Relaxed structures from a DFT study of As on N's site next to As on N's site in GaN (P63mc)

They can include metastable forms and reference structures, such as a clean host or a free molecule. Learned potentials proposed many of the starting structures, and made any amorphous part.

A periodic cell (As2Ga150N148, charge +2), relaxed in HSE06:
300
Lattice="15.9242 0 0 -7.9621 13.7908 0 0 0 15.534" pbc="T T T"
Ga -0.003 1.798 0
Ga 3.187 1.798 0
Ga 1.592 4.423 0.011
Ga -1.61 4.539 -0.001
Ga 4.794 4.539 -0.001
Ga -3.162 7.348 0.009
Ga 6.346 7.348 0.009
Ga -3.215 12.909 0
Ga 6.399 12.909 0
Ga -0.052 13.01 0.004
Ga 3.236 13.01 0.004
Ga 0.027 7.01 0.141
Ga 3.158 7.01 0.141
Ga -1.752 10.283 0.113
Ga 4.936 10.283 0.113
Ga 1.592 10.727 0.437
N 6.362 1.845 1.949
N 12.746 1.845 1.949
N 9.554 1.856 1.947
N 7.958 4.604 1.948
N 11.15 4.604 1.948
N 9.554 7.357 1.946
N -4.773 10.108 1.944
N 7.957 10.108 1.944
N -6.37 12.858 1.947
N 0 1.817 1.951
N 3.184 1.817 1.951
N -1.59 4.583 1.953
N 1.592 4.554 1.965
N 4.774 4.583 1.953
N 0.008 7.297 2.043
N 3.176 7.297 2.043
N -3.174 7.355 1.958
N 6.358 7.355 1.958
N -1.6 10.128 2.003
N 4.784 10.128 2.003
N -3.181 12.868 1.951
N 0.003 12.892 1.965
N 3.181 12.892 1.965
N 6.366 12.868 1.951
N 1.592 10.204 2.204
Ga 1.592 0.904 2.593
Ga 4.778 0.919 2.596
Ga 14.331 0.919 2.596
Ga 7.957 0.959 2.597
Ga 11.151 0.959 2.597
Ga -0.008 3.648 2.601
Ga 3.192 3.648 2.601
Ga 6.374 3.679 2.595
Ga 9.554 3.696 2.589
Ga 12.735 3.679 2.595
Ga -1.618 6.403 2.635
Ga 4.802 6.402 2.635
Ga 7.965 6.437 2.588
Ga 11.143 6.437 2.588
Ga -3.204 9.181 2.617
Ga -0.019 9.167 2.632
Ga 3.203 9.167 2.632
Ga 6.389 9.181 2.617
Ga 9.554 9.191 2.588
Ga -4.778 11.948 2.59
Ga 7.962 11.948 2.59
Ga -1.592 11.985 2.631
Ga 4.776 11.985 2.631
Ga 1.592 6.366 2.678
Ga 1.592 12.085 2.763
N 1.592 0.912 4.541
N 4.78 0.918 4.542
N 7.961 0.937 4.542
N 11.147 0.937 4.542
N 14.328 0.918 4.542
N -0.005 3.665 4.545
N 3.189 3.665 4.545
N 6.373 3.68 4.541
N 9.554 3.687 4.539
N 12.736 3.68 4.541
N 7.965 6.438 4.537
N 11.143 6.438 4.537
N 9.554 9.194 4.535
N -4.777 11.949 4.537
N 7.961 11.949 4.537
N -1.605 6.423 4.567
N 1.592 6.412 4.597
N 4.789 6.423 4.567
N -3.189 9.192 4.553
N -0.008 9.184 4.569
N 3.192 9.184 4.569
N 6.373 9.192 4.553
N -1.59 11.961 4.562
N 4.775 11.961 4.562
N 1.592 11.995 4.651
Ga 0 1.828 5.182
Ga 3.184 1.828 5.182
Ga 6.365 1.848 5.183
Ga 12.743 1.848 5.184
Ga 9.554 1.855 5.184
Ga -1.595 4.581 5.189
Ga 1.592 4.562 5.194
Ga 4.779 4.581 5.189
Ga 7.963 4.602 5.18
Ga 11.145 4.602 5.18
Ga -0.01 7.338 5.193
Ga 3.195 7.338 5.193
Ga -3.197 7.35 5.187
Ga 6.381 7.35 5.187
Ga 9.554 7.356 5.178
Ga -4.785 10.115 5.181
Ga -1.602 10.117 5.188
Ga 1.592 10.114 5.186
Ga 4.786 10.117 5.188
Ga 7.969 10.115 5.181
Ga -6.37 12.867 5.179
Ga -3.197 12.876 5.184
Ga -0.025 12.91 5.216
Ga 3.209 12.91 5.216
Ga 6.381 12.876 5.184
N 0.001 1.831 7.13
N 3.183 1.831 7.13
N 6.366 1.844 7.131
N 9.554 1.848 7.132
N 12.742 1.844 7.131
N -1.592 4.586 7.131
N 1.592 4.572 7.131
N 4.777 4.586 7.131
N 7.961 4.601 7.13
N 11.147 4.601 7.13
N -0.007 7.345 7.132
N 3.192 7.345 7.132
N -3.193 7.354 7.128
N 6.377 7.354 7.128
N 9.554 7.358 7.129
N -4.784 10.116 7.126
N -1.603 10.121 7.132
N 1.592 10.12 7.138
N 4.787 10.121 7.132
N 7.968 10.116 7.126
N -6.37 12.868 7.128
N -3.195 12.875 7.128
N -0.017 12.897 7.141
N 3.201 12.897 7.141
N 6.379 12.875 7.128
Ga -1.608 6.423 7.75
Ga 1.592 6.412 7.728
Ga 4.792 6.423 7.75
Ga -0.014 9.187 7.733
Ga 3.198 9.187 7.733
Ga 1.592 11.989 7.719
Ga 1.592 0.914 7.765
Ga 4.776 0.922 7.766
Ga 7.959 0.942 7.775
Ga 11.149 0.942 7.775
Ga 14.333 0.922 7.766
Ga -0.003 3.665 7.768
Ga 3.188 3.665 7.768
Ga 6.372 3.68 7.768
Ga 9.554 3.687 7.767
Ga 12.736 3.68 7.768
Ga 7.967 6.436 7.769
Ga 11.142 6.436 7.769
Ga -3.2 9.19 7.75
Ga 6.384 9.19 7.75
Ga 9.554 9.193 7.767
Ga -4.781 11.952 7.766
Ga -1.602 11.967 7.754
Ga 4.787 11.967 7.755
Ga 7.966 11.952 7.766
N 1.592 0.913 9.716
N 4.778 0.922 9.716
N 7.961 0.94 9.723
N 11.148 0.94 9.723
N 14.331 0.922 9.716
N -0.005 3.668 9.717
N 3.189 3.668 9.717
N 6.373 3.681 9.718
N 9.554 3.69 9.718
N 12.736 3.681 9.718
N -1.612 6.42 9.695
N 1.592 6.401 9.667
N 4.796 6.42 9.695
N 7.963 6.44 9.721
N 11.145 6.44 9.721
N -3.205 9.187 9.698
N -0.019 9.185 9.691
N 3.203 9.185 9.691
N 6.389 9.187 9.698
N 9.554 9.194 9.721
N -4.777 11.95 9.719
N -1.595 11.975 9.699
N 1.592 12.015 9.654
N 4.78 11.975 9.699
N 7.961 11.95 9.719
Ga 1.592 10.17 10.159
Ga 0.001 1.831 10.349
Ga 3.183 1.831 10.349
Ga -1.594 4.588 10.348
Ga 1.592 4.573 10.341
Ga 4.779 4.588 10.348
Ga 0 7.305 10.262
Ga 3.184 7.305 10.262
Ga -3.186 7.353 10.346
Ga 6.37 7.353 10.346
Ga -1.633 10.137 10.269
Ga 4.817 10.137 10.269
Ga -3.192 12.88 10.347
Ga -0.004 12.893 10.333
Ga 3.188 12.893 10.333
Ga 6.376 12.88 10.347
Ga 6.364 1.848 10.35
Ga 12.744 1.848 10.35
Ga 9.554 1.857 10.353
Ga 7.962 4.603 10.352
Ga 11.147 4.603 10.352
Ga 9.554 7.356 10.354
Ga -4.783 10.114 10.35
Ga 7.967 10.114 10.35
Ga -6.37 12.869 10.351
N 1.592 10.212 12.076
N 0.012 7.309 12.212
N 3.172 7.309 12.212
N -1.624 10.144 12.225
N 4.808 10.144 12.225
N 0.002 1.825 12.301
N 3.182 1.825 12.301
N 6.362 1.849 12.301
N 12.746 1.849 12.301
N 9.554 1.859 12.306
N -1.587 4.594 12.303
N 1.592 4.57 12.294
N 4.771 4.594 12.303
N 7.958 4.61 12.306
N 11.15 4.61 12.306
N -3.169 7.36 12.309
N 6.353 7.36 12.309
N 9.554 7.357 12.309
N -4.773 10.109 12.31
N 7.957 10.109 12.31
N -6.37 12.861 12.306
N -3.187 12.874 12.303
N -0.005 12.893 12.297
N 3.189 12.893 12.298
N 6.371 12.874 12.303
Ga 0.017 9.212 12.503
Ga 3.168 9.212 12.503
Ga 1.592 0.909 12.936
Ga 4.777 0.923 12.932
Ga 7.959 0.949 12.928
Ga 11.15 0.949 12.928
Ga 14.331 0.923 12.932
Ga -0.003 3.658 12.932
Ga 3.187 3.658 12.933
Ga 6.369 3.686 12.933
Ga 9.554 3.699 12.939
Ga 12.739 3.686 12.933
Ga -1.578 6.429 12.926
Ga 1.592 6.401 12.919
Ga 4.762 6.429 12.926
Ga 7.956 6.445 12.94
Ga 11.153 6.445 12.94
Ga -3.171 9.198 12.918
Ga 6.356 9.198 12.918
Ga 9.554 9.193 12.931
Ga -4.776 11.951 12.934
Ga -1.591 11.966 12.914
Ga 1.592 11.984 12.897
Ga 4.775 11.966 12.914
Ga 7.96 11.951 12.934
As 0.337 9.134 14.808
As 2.848 9.135 14.808
N 1.592 0.895 14.893
N 4.784 0.925 14.888
N 14.324 0.925 14.888
N 7.949 1.003 14.884
N 11.16 1.003 14.884
N -0.026 3.615 14.89
N 3.211 3.615 14.89
N 6.383 3.686 14.886
N 9.554 3.719 14.892
N 12.725 3.686 14.886
N 1.592 6.212 14.897
N -1.6 6.379 14.896
N 4.785 6.379 14.896
N 7.948 6.461 14.896
N 11.16 6.461 14.896
N -3.14 9.204 14.893
N 6.324 9.204 14.893
N 9.554 9.193 14.889
N -4.772 11.944 14.893
N 7.956 11.944 14.893
N -1.599 12.016 14.889
N 4.783 12.016 14.889
N 1.592 12.21 14.876
Ga 6.355 1.871 15.531
Ga 9.554 1.892 15.528
Ga 12.753 1.871 15.531
Ga 7.96 4.618 15.53
Ga 11.149 4.618 15.53
Ga 9.554 7.355 15.531
Ga -4.79 10.113 15.53
Ga 7.975 10.113 15.53
Ga -6.37 12.856 15.531

A periodic cell (As2Ga150N148, charge +1, net moment 1 μB), relaxed in HSE06:
300
Lattice="15.9242 0 0 -7.9621 13.7908 0 0 0 15.534" pbc="T T T"
Ga -0.001 1.812 0.002
Ga 3.186 1.812 0.002
Ga 6.362 1.857 -0.001
Ga 12.747 1.857 -0.001
Ga 1.592 4.449 0.009
Ga -1.617 4.539 0.001
Ga 4.801 4.539 0
Ga -3.173 7.351 0.005
Ga 6.357 7.351 0.005
Ga -4.814 10.118 0.002
Ga 7.998 10.118 0.002
Ga -6.37 12.869 0
Ga -3.222 12.917 0.002
Ga 6.406 12.917 0.002
Ga -0.047 12.968 0.007
Ga 3.231 12.968 0.007
Ga 0.019 7.039 0.128
Ga 3.165 7.039 0.128
Ga -1.807 10.266 0.109
Ga 4.991 10.266 0.109
Ga 1.592 10.566 0.324
N 9.554 1.85 1.95
N 9.554 7.357 1.949
N 0.001 1.825 1.954
N 3.183 1.825 1.954
N 6.364 1.843 1.952
N 12.745 1.843 1.952
N -1.594 4.582 1.956
N 1.592 4.561 1.965
N 4.778 4.582 1.956
N 7.96 4.6 1.951
N 11.149 4.6 1.951
N 0.005 7.297 2.042
N 3.179 7.297 2.042
N -3.18 7.356 1.959
N 6.364 7.356 1.959
N -4.783 10.114 1.953
N -1.629 10.137 2.02
N 4.813 10.137 2.02
N 7.967 10.114 1.953
N -6.37 12.867 1.952
N -3.19 12.877 1.956
N -0.004 12.889 1.967
N 3.189 12.889 1.967
N 6.375 12.877 1.956
N 1.592 10.188 2.158
Ga 1.592 0.911 2.594
Ga 4.776 0.923 2.597
Ga 7.958 0.947 2.596
Ga 11.151 0.947 2.596
Ga 14.333 0.923 2.597
Ga -0.007 3.656 2.6
Ga 3.192 3.656 2.6
Ga 6.375 3.676 2.595
Ga 9.555 3.688 2.589
Ga 12.734 3.676 2.595
Ga -1.618 6.407 2.628
Ga 4.803 6.407 2.628
Ga 7.966 6.435 2.587
Ga 11.143 6.435 2.587
Ga -3.212 9.184 2.622
Ga -0.025 9.178 2.609
Ga 3.21 9.178 2.609
Ga 6.397 9.184 2.622
Ga 9.554 9.191 2.594
Ga -4.78 11.953 2.593
Ga -1.599 11.985 2.629
Ga 4.784 11.985 2.629
Ga 7.965 11.953 2.593
Ga 1.592 6.378 2.67
Ga 1.592 12.05 2.71
N 1.592 0.916 4.544
N 4.779 0.921 4.545
N 7.962 0.935 4.543
N 11.147 0.935 4.543
N 14.33 0.921 4.545
N -0.004 3.668 4.547
N 3.189 3.668 4.547
N 6.374 3.678 4.544
N 9.554 3.683 4.541
N 12.735 3.678 4.544
N 7.967 6.435 4.538
N 11.142 6.435 4.538
N 9.554 9.192 4.542
N -4.779 11.952 4.542
N 7.963 11.952 4.542
N -1.607 6.424 4.565
N 1.592 6.415 4.594
N 4.792 6.424 4.565
N -3.195 9.19 4.56
N -0.01 9.187 4.557
N 3.195 9.187 4.557
N 6.38 9.19 4.56
N -1.594 11.965 4.564
N 1.592 11.988 4.619
N 4.779 11.965 4.564
Ga 0 1.832 5.184
Ga 3.184 1.832 5.184
Ga 6.368 1.845 5.184
Ga 12.741 1.845 5.184
Ga 9.555 1.851 5.184
Ga -1.596 4.584 5.187
Ga 1.592 4.568 5.192
Ga 4.781 4.584 5.187
Ga 7.964 4.599 5.18
Ga 11.145 4.599 5.18
Ga -3.198 7.349 5.186
Ga -0.011 7.344 5.183
Ga 3.196 7.344 5.183
Ga 6.382 7.349 5.186
Ga 9.554 7.354 5.18
Ga -4.786 10.117 5.184
Ga -1.602 10.117 5.18
Ga 1.592 10.114 5.17
Ga 4.787 10.117 5.18
Ga 7.971 10.117 5.184
Ga -6.37 12.871 5.181
Ga -3.196 12.878 5.185
Ga -0.017 12.901 5.203
Ga 3.201 12.901 5.203
Ga 6.38 12.878 5.185
N 0.001 1.834 7.132
N 3.184 1.834 7.132
N 6.368 1.842 7.133
N 9.554 1.845 7.134
N 12.741 1.842 7.133
N -1.593 4.586 7.132
N 1.592 4.574 7.131
N 4.778 4.586 7.131
N 7.963 4.599 7.132
N 11.146 4.599 7.132
N -0.008 7.346 7.126
N 3.193 7.346 7.126
N -3.194 7.351 7.128
N 6.379 7.351 7.128
N 9.554 7.356 7.131
N -4.785 10.117 7.129
N -1.604 10.12 7.126
N 1.592 10.119 7.126
N 4.788 10.12 7.127
N 7.97 10.118 7.129
N -6.37 12.871 7.13
N -3.195 12.877 7.13
N -0.013 12.893 7.134
N 3.197 12.893 7.134
N 6.38 12.877 7.13
Ga -1.606 6.425 7.75
Ga 1.592 6.417 7.725
Ga 4.791 6.425 7.75
Ga -3.199 9.19 7.748
Ga -0.012 9.189 7.729
Ga 3.197 9.189 7.729
Ga 6.384 9.19 7.748
Ga 1.592 11.982 7.721
Ga 1.592 0.916 7.767
Ga 4.776 0.922 7.768
Ga 7.961 0.935 7.775
Ga 11.148 0.935 7.775
Ga 14.333 0.922 7.768
Ga -0.003 3.668 7.769
Ga 3.188 3.668 7.77
Ga 6.373 3.678 7.77
Ga 9.554 3.683 7.77
Ga 12.736 3.678 7.77
Ga 7.967 6.435 7.771
Ga 11.142 6.435 7.771
Ga 9.554 9.193 7.769
Ga -4.781 11.953 7.768
Ga -1.6 11.966 7.75
Ga 4.785 11.966 7.75
Ga 7.966 11.953 7.768
N 1.592 0.916 9.718
N 4.777 0.923 9.718
N 7.962 0.933 9.723
N 11.147 0.933 9.723
N 14.332 0.923 9.718
N -0.004 3.671 9.718
N 3.189 3.671 9.718
N 6.374 3.678 9.72
N 9.554 3.684 9.721
N 12.735 3.678 9.72
N -1.612 6.42 9.694
N 1.592 6.404 9.663
N 4.797 6.42 9.694
N 7.964 6.437 9.723
N 11.145 6.437 9.723
N -3.207 9.185 9.693
N -0.019 9.185 9.683
N 3.204 9.185 9.683
N 6.392 9.185 9.693
N 9.554 9.192 9.72
N -4.778 11.952 9.719
N -1.596 11.975 9.694
N 1.592 12.005 9.657
N 4.781 11.975 9.694
N 7.963 11.952 9.719
Ga 1.592 10.16 10.177
Ga 1.592 4.58 10.345
Ga 0 7.31 10.266
Ga 3.185 7.31 10.266
Ga -3.186 7.354 10.349
Ga 6.37 7.354 10.349
Ga -1.633 10.135 10.27
Ga 4.817 10.135 10.27
Ga -3.19 12.878 10.35
Ga -0.003 12.884 10.34
Ga 3.188 12.884 10.34
Ga 6.374 12.878 10.35
Ga 0.001 1.834 10.352
Ga 3.184 1.834 10.352
Ga 6.367 1.843 10.354
Ga 9.554 1.849 10.357
Ga 12.742 1.843 10.354
Ga -1.596 4.59 10.351
Ga 4.78 4.59 10.351
Ga 7.963 4.6 10.356
Ga 11.146 4.6 10.356
Ga 9.554 7.355 10.357
Ga -4.783 10.114 10.35
Ga 7.968 10.114 10.35
Ga -6.37 12.871 10.354
N 1.592 10.194 12.092
N 0.009 7.305 12.208
N 3.176 7.305 12.208
N -1.636 10.144 12.212
N 4.821 10.144 12.212
N 0.002 1.83 12.302
N 3.183 1.83 12.302
N 6.366 1.843 12.304
N 9.554 1.848 12.309
N 12.743 1.843 12.304
N -1.591 4.592 12.304
N 1.592 4.577 12.296
N 4.775 4.592 12.304
N 7.96 4.604 12.308
N 11.149 4.604 12.308
N -3.173 7.359 12.31
N 6.358 7.359 12.31
N 9.554 7.355 12.31
N -4.779 10.113 12.304
N 7.963 10.113 12.304
N -6.37 12.868 12.306
N -3.189 12.875 12.303
N -0.005 12.881 12.301
N 3.19 12.881 12.301
N 6.374 12.875 12.303
Ga 0.011 9.208 12.542
Ga 3.174 9.208 12.542
Ga 1.592 0.914 12.939
Ga 4.777 0.922 12.936
Ga 7.959 0.934 12.936
Ga 11.15 0.934 12.936
Ga 14.332 0.922 12.936
Ga -0.002 3.664 12.935
Ga 3.187 3.664 12.935
Ga 6.371 3.68 12.937
Ga 9.554 3.689 12.943
Ga 12.738 3.68 12.937
Ga -1.579 6.431 12.932
Ga 1.592 6.415 12.923
Ga 4.764 6.431 12.932
Ga 7.957 6.441 12.944
Ga 11.152 6.441 12.944
Ga -3.18 9.201 12.926
Ga 6.365 9.201 12.926
Ga 9.554 9.194 12.933
Ga -4.778 11.952 12.937
Ga -1.597 11.957 12.926
Ga 1.592 11.966 12.916
Ga 4.782 11.957 12.926
Ga 7.963 11.952 12.937
As 0.09 9.167 14.835
As 3.094 9.167 14.835
N 1.592 0.907 14.895
N 4.777 0.935 14.89
N 14.332 0.935 14.89
N 7.951 0.977 14.89
N 11.158 0.977 14.89
N -0.023 3.627 14.892
N 3.208 3.627 14.892
N 6.388 3.673 14.889
N 9.554 3.701 14.895
N 12.721 3.673 14.889
N 1.592 6.239 14.895
N -1.615 6.365 14.898
N 4.8 6.365 14.898
N 7.956 6.446 14.899
N 11.153 6.446 14.898
N -3.224 9.201 14.893
N 6.408 9.201 14.893
N 9.554 9.187 14.888
N -4.782 11.953 14.896
N -1.629 12.025 14.895
N 4.813 12.025 14.895
N 7.966 11.953 14.896
N 1.592 12.166 14.887
Ga 9.554 1.87 15.529
Ga 7.963 4.607 15.531
Ga 11.146 4.607 15.531
Ga 9.554 7.352 15.53

A periodic cell (As2Ga150N148), relaxed in HSE06:
300
Lattice="15.9242 0 0 -7.9621 13.7908 0 0 0 15.534" pbc="T T T"
Ga 0.001 1.823 0.003
Ga 3.185 1.823 0.003
Ga 6.367 1.846 0
Ga 12.743 1.846 0
Ga -1.621 4.54 0.001
Ga 1.593 4.471 0.009
Ga 4.807 4.54 0.001
Ga -3.18 7.358 0
Ga 6.366 7.358 0
Ga -4.838 10.122 0.006
Ga 8.023 10.122 0.006
Ga -6.369 12.88 0.002
Ga -3.227 12.924 0.004
Ga -0.041 12.929 0.005
Ga 3.227 12.929 0.005
Ga 6.413 12.924 0.004
Ga 0.014 7.071 0.111
Ga 3.172 7.071 0.111
Ga -1.867 10.25 0.101
Ga 5.053 10.25 0.101
Ga 1.593 10.442 0.238
N 0.003 1.831 1.956
N 3.183 1.831 1.956
N 6.366 1.84 1.954
N 9.555 1.843 1.951
N 12.744 1.84 1.954
N -1.597 4.581 1.958
N 1.593 4.565 1.965
N 4.783 4.581 1.958
N 7.963 4.596 1.952
N 11.147 4.596 1.952
N 0.003 7.296 2.038
N 3.183 7.296 2.038
N -3.184 7.356 1.959
N 6.37 7.356 1.959
N 9.555 7.357 1.951
N -4.791 10.118 1.961
N -1.651 10.143 2.03
N 4.837 10.143 2.03
N 7.977 10.119 1.961
N -6.369 12.874 1.955
N -3.196 12.884 1.959
N -0.007 12.884 1.966
N 3.194 12.884 1.966
N 6.382 12.884 1.959
N 1.593 10.172 2.128
Ga 1.593 0.917 2.596
Ga 4.775 0.926 2.598
Ga 7.96 0.936 2.592
Ga 11.15 0.936 2.592
Ga 14.335 0.926 2.598
Ga -0.006 3.663 2.599
Ga 3.192 3.663 2.599
Ga 6.377 3.673 2.595
Ga 9.555 3.681 2.589
Ga 12.733 3.673 2.595
Ga -1.617 6.411 2.621
Ga 4.803 6.411 2.621
Ga 7.967 6.433 2.585
Ga 11.143 6.433 2.585
Ga -3.218 9.185 2.625
Ga -0.027 9.187 2.585
Ga 3.213 9.187 2.585
Ga 6.404 9.185 2.625
Ga 9.555 9.19 2.6
Ga -4.782 11.956 2.596
Ga -1.604 11.982 2.624
Ga 4.79 11.982 2.624
Ga 7.968 11.956 2.596
Ga 1.593 6.388 2.661
Ga 1.593 12.02 2.672
N 1.593 0.919 4.547
N 4.778 0.924 4.548
N 7.962 0.932 4.543
N 11.148 0.932 4.542
N 14.332 0.924 4.547
N -0.003 3.671 4.548
N 3.189 3.671 4.548
N 6.375 3.676 4.545
N 9.555 3.68 4.542
N 12.735 3.676 4.545
N 7.969 6.432 4.539
N 11.141 6.432 4.539
N -0.013 9.187 4.546
N 3.199 9.187 4.546
N 9.555 9.19 4.548
N -4.779 11.953 4.546
N 7.965 11.953 4.546
N -1.609 6.423 4.562
N 1.593 6.417 4.59
N 4.795 6.423 4.562
N -3.2 9.187 4.565
N 6.386 9.187 4.565
N -1.596 11.967 4.565
N 1.593 11.982 4.597
N 4.782 11.967 4.565
Ga 0.001 1.835 5.185
Ga 3.185 1.835 5.185
Ga 6.37 1.842 5.184
Ga 9.555 1.846 5.182
Ga 12.74 1.842 5.184
Ga -1.596 4.586 5.186
Ga 1.593 4.574 5.19
Ga 4.782 4.585 5.186
Ga 7.965 4.597 5.181
Ga 11.145 4.597 5.181
Ga -3.198 7.347 5.186
Ga -0.011 7.348 5.174
Ga 3.197 7.348 5.174
Ga 6.384 7.347 5.186
Ga 9.555 7.352 5.181
Ga -4.786 10.117 5.186
Ga -1.601 10.116 5.172
Ga 1.593 10.112 5.154
Ga 4.787 10.116 5.172
Ga 7.972 10.117 5.186
Ga -6.369 12.873 5.183
Ga -3.194 12.878 5.185
Ga -0.011 12.894 5.193
Ga 3.197 12.894 5.193
Ga 6.38 12.878 5.185
N 0.001 1.836 7.134
N 3.185 1.836 7.134
N 6.369 1.841 7.134
N 9.555 1.843 7.134
N 12.741 1.841 7.134
N -1.594 4.586 7.132
N 1.593 4.576 7.13
N 4.78 4.586 7.132
N 7.964 4.597 7.133
N 11.146 4.597 7.133
N -3.195 7.349 7.128
N -0.009 7.346 7.12
N 3.195 7.346 7.12
N 6.381 7.349 7.128
N 9.555 7.354 7.133
N -4.785 10.118 7.131
N -1.604 10.12 7.121
N 1.593 10.117 7.115
N 4.79 10.12 7.121
N 7.971 10.118 7.131
N -6.369 12.873 7.132
N -3.194 12.878 7.13
N -0.009 12.889 7.128
N 3.195 12.889 7.128
N 6.38 12.878 7.13
Ga -1.604 6.426 7.75
Ga 1.593 6.422 7.723
Ga 4.79 6.426 7.75
Ga -3.197 9.189 7.747
Ga -0.01 9.19 7.725
Ga 3.196 9.19 7.725
Ga 6.383 9.189 7.747
Ga -1.598 11.964 7.747
Ga 1.593 11.974 7.721
Ga 4.784 11.964 7.747
Ga 1.593 0.918 7.769
Ga 4.777 0.922 7.77
Ga 7.962 0.929 7.774
Ga 11.148 0.929 7.774
Ga 14.333 0.922 7.77
Ga -0.002 3.671 7.77
Ga 3.188 3.671 7.77
Ga 6.373 3.677 7.771
Ga 9.555 3.679 7.771
Ga 12.737 3.677 7.771
Ga 7.967 6.433 7.774
Ga 11.143 6.433 7.773
Ga 9.555 9.192 7.77
Ga -4.78 11.954 7.769
Ga 7.966 11.954 7.769
N 1.593 0.918 9.719
N 4.777 0.923 9.719
N 7.963 0.928 9.723
N 11.148 0.928 9.723
N 14.333 0.923 9.719
N -0.003 3.673 9.718
N 3.189 3.673 9.718
N 6.374 3.676 9.721
N 9.555 3.68 9.722
N 12.736 3.676 9.721
N -1.612 6.421 9.693
N 1.593 6.408 9.661
N 4.798 6.421 9.693
N 7.965 6.434 9.724
N 11.145 6.435 9.724
N -3.208 9.184 9.689
N -0.019 9.186 9.676
N 3.205 9.186 9.676
N 6.394 9.184 9.69
N 9.555 9.191 9.719
N -4.778 11.953 9.718
N -1.596 11.974 9.689
N 1.593 11.997 9.659
N 4.782 11.974 9.689
N 7.964 11.953 9.718
Ga 1.593 10.151 10.194
Ga 1.593 4.586 10.347
Ga 0 7.316 10.271
Ga 3.186 7.316 10.271
Ga -1.631 10.133 10.273
Ga 4.817 10.133 10.273
Ga -0.002 12.876 10.345
Ga 3.188 12.876 10.345
Ga 0.001 1.837 10.354
Ga 3.185 1.837 10.354
Ga 6.369 1.84 10.356
Ga 9.555 1.843 10.36
Ga 12.741 1.84 10.356
Ga -1.596 4.592 10.353
Ga 4.782 4.592 10.353
Ga 7.964 4.598 10.359
Ga 11.147 4.598 10.359
Ga -3.185 7.355 10.352
Ga 6.371 7.355 10.352
Ga 9.555 7.354 10.36
Ga -4.782 10.114 10.351
Ga 7.968 10.114 10.351
Ga -6.369 12.872 10.356
Ga -3.188 12.876 10.352
Ga 6.374 12.876 10.352
N 1.593 10.18 12.104
N 0.008 7.305 12.208
N 3.179 7.305 12.208
N -1.645 10.144 12.203
N 4.832 10.144 12.203
N 0.003 1.834 12.303
N 3.184 1.834 12.303
N 6.369 1.839 12.305
N 9.555 1.84 12.311
N 12.742 1.839 12.305
N -1.593 4.592 12.305
N 1.593 4.581 12.297
N 4.779 4.592 12.304
N 7.963 4.6 12.31
N 11.148 4.6 12.31
N -3.176 7.359 12.31
N 6.362 7.359 12.31
N 9.555 7.354 12.311
N -4.783 10.118 12.299
N 7.969 10.118 12.299
N -6.369 12.873 12.306
N -3.191 12.877 12.302
N -0.005 12.871 12.303
N 3.191 12.871 12.303
N 6.378 12.877 12.302
Ga 0.006 9.207 12.587
Ga 3.18 9.207 12.587
Ga 1.593 0.918 12.941
Ga 4.776 0.922 12.938
Ga 7.96 0.921 12.942
Ga 11.15 0.921 12.942
Ga 14.334 0.922 12.938
Ga -0.001 3.67 12.938
Ga 3.187 3.67 12.938
Ga 6.373 3.677 12.94
Ga 9.555 3.681 12.946
Ga 12.738 3.677 12.94
Ga -1.579 6.434 12.939
Ga 1.593 6.425 12.927
Ga 4.765 6.434 12.939
Ga 7.958 6.439 12.948
Ga 11.152 6.439 12.948
Ga -3.187 9.204 12.936
Ga 6.373 9.204 12.936
Ga 9.555 9.195 12.936
Ga -1.601 11.95 12.935
Ga 4.787 11.95 12.935
Ga -4.779 11.953 12.94
Ga 1.593 11.95 12.931
Ga 7.965 11.953 12.94
N 1.593 0.918 14.896
N 4.771 0.944 14.891
N 14.339 0.944 14.891
N 7.952 0.956 14.894
N 11.158 0.956 14.894
N -0.02 3.637 14.894
N 3.206 3.637 14.894
N 6.392 3.662 14.891
N 9.555 3.685 14.897
N 12.719 3.663 14.891
N 1.593 6.258 14.893
N -1.627 6.356 14.9
N 4.813 6.356 14.9
N 7.962 6.434 14.9
N 11.149 6.434 14.9
N -3.3 9.197 14.892
As -0.05 9.191 14.859
As 3.236 9.19 14.859
N 6.486 9.197 14.892
N 9.555 9.182 14.886
N -4.79 11.96 14.898
N -1.652 12.032 14.898
N 4.838 12.032 14.898
N 7.976 11.96 14.898
N 1.593 12.133 14.892
Ga 9.555 1.85 15.529
Ga 7.966 4.599 15.531
Ga 11.145 4.599 15.531
Ga 9.555 7.351 15.529
